Relaxed crystal structures

Ir6Ga2B (Fm-3m), relaxed in r2SCAN:
{"group": "Fm-3m", "cell": {"a": 7.898}, "sites": [["Ga", "8c", 0.25, 0.25, 0.25], ["Ir", "24e", 0.2586, 0, 0], ["B", "4a", 0, 0, 0]]}

Ir2ZnB (P63/mmc), relaxed in r2SCAN:
{"group": "P6_3/mmc", "cell": {"a": 2.791, "c": 14.554}, "sites": [["Zn", "2a", 0, 0, 0], ["Ir", "4f", "1/3", "2/3", 0.1493], ["B", "2d", "2/3", "1/3", 0.25]]}

Ir2ZnB2 (I4/mmm), relaxed in r2SCAN:
{"group": "I4/mmm", "cell": {"a": 2.797, "c": 14.164}, "sites": [["Zn", "2a", 0, 0, 0], ["Ir", "4e", 0, 0, 0.3595], ["B", "4e", 0, 0, 0.208]]}

Ir3In3B (P-62m), relaxed in r2SCAN:
{"group": "P-62m", "cell": {"a": 6.835, "c": 2.905}, "sites": [["In", "3g", 0.5833, 0, 0.5], ["Ir", "3f", 0.2417, 0, 0], ["B", "1b", 0, 0, 0.5]]}

Ir3Sn3B (P-62m), relaxed in r2SCAN:
{"group": "P-62m", "cell": {"a": 6.807, "c": 2.998}, "sites": [["Sn", "3g", 0.5875, 0, 0.5], ["Ir", "3f", 0.2389, 0, 0], ["B", "1b", 0, 0, 0.5]]}

Ir2In2B (Immm), relaxed in r2SCAN:
{"group": "Immm", "cell": {"a": 8.604, "b": 5.6, "c": 3.308}, "sites": [["B", "2a", 0, 0, 0], ["In", "4f", 0.2041, 0.5, 0], ["Ir", "4h", 0, 0.2367, 0.5]]}

Ir2Ga2B (Immm), relaxed in r2SCAN:
{"group": "Immm", "cell": {"a": 7.808, "b": 5.424, "c": 3.27}, "sites": [["B", "2a", 0, 0, 0], ["Ga", "4f", 0.2026, 0.5, 0], ["Ir", "4h", 0, 0.2438, 0.5]]}

Ir4In3GaB2 (Cm), relaxed in r2SCAN:
{"group": "Cm", "cell": {"a": 9.067, "b": 5.556, "c": 6.607, "beta": 111.41}, "sites": [["B", "2a", 0, 0, 0], ["B", "2a", -0.001, 0, 0.4995], ["Ir", "4b", -0.0003, 0.2367, 0.2468], ["Ir", "4b", 0.0042, 0.2394, 0.7555], ["Ga", "2a", 0.6936, 0, 0.0983], ["In", "2a", 0.7067, 0, 0.6003], ["In", "2a", 0.2957, 0, 0.8994], ["In", "2a", 0.297, 0, 0.3969]]}

Ir4In3GaB2 (C2), relaxed in r2SCAN:
{"group": "C2", "cell": {"a": 6.462, "b": 8.36, "c": 6.656, "beta": 121.07}, "sites": [["Ga", "2a", 0, 0.195, 0], ["In", "2b", 0, 0.1969, 0.5], ["In", "2a", 0, 0.7858, 0], ["In", "2b", 0, 0.8009, 0.5], ["B", "4c", 0.5316, -0.0046, 0.2661], ["Ir", "4c", 0.2625, -0.0064, 0.897], ["Ir", "4c", 0.2613, 1.0022, 0.3621]]}

Ir4In3GeB2 (C2), relaxed in r2SCAN:
{"group": "C2", "cell": {"a": 6.464, "b": 8.326, "c": 6.75, "beta": 121.43}, "sites": [["Ge", "2a", 0, 0.195, 0], ["In", "2b", 0, 0.2034, 0.5], ["In", "2a", 0, 0.7962, 0], ["In", "2b", 0, 0.8184, 0.5], ["B", "4c", 0.5507, 0.0083, 0.2771], ["Ir", "4c", 0.2647, 0.0061, 0.9058], ["Ir", "4c", 0.2629, 0.0132, 0.356]]}

Ir3In2GaB (Amm2), relaxed in r2SCAN:
{"group": "Amm2", "cell": {"a": 2.867, "b": 11.973, "c": 6.495}, "sites": [["B", "2b", 0.5, 0, 0], ["Ir", "2a", 0, 0, 0.2606], ["Ir", "4d", 0, 0.1173, 0.8664], ["Ga", "2b", 0.5, 0, 0.5899], ["In", "4e", 0.5, 0.206, 0.2131]]}
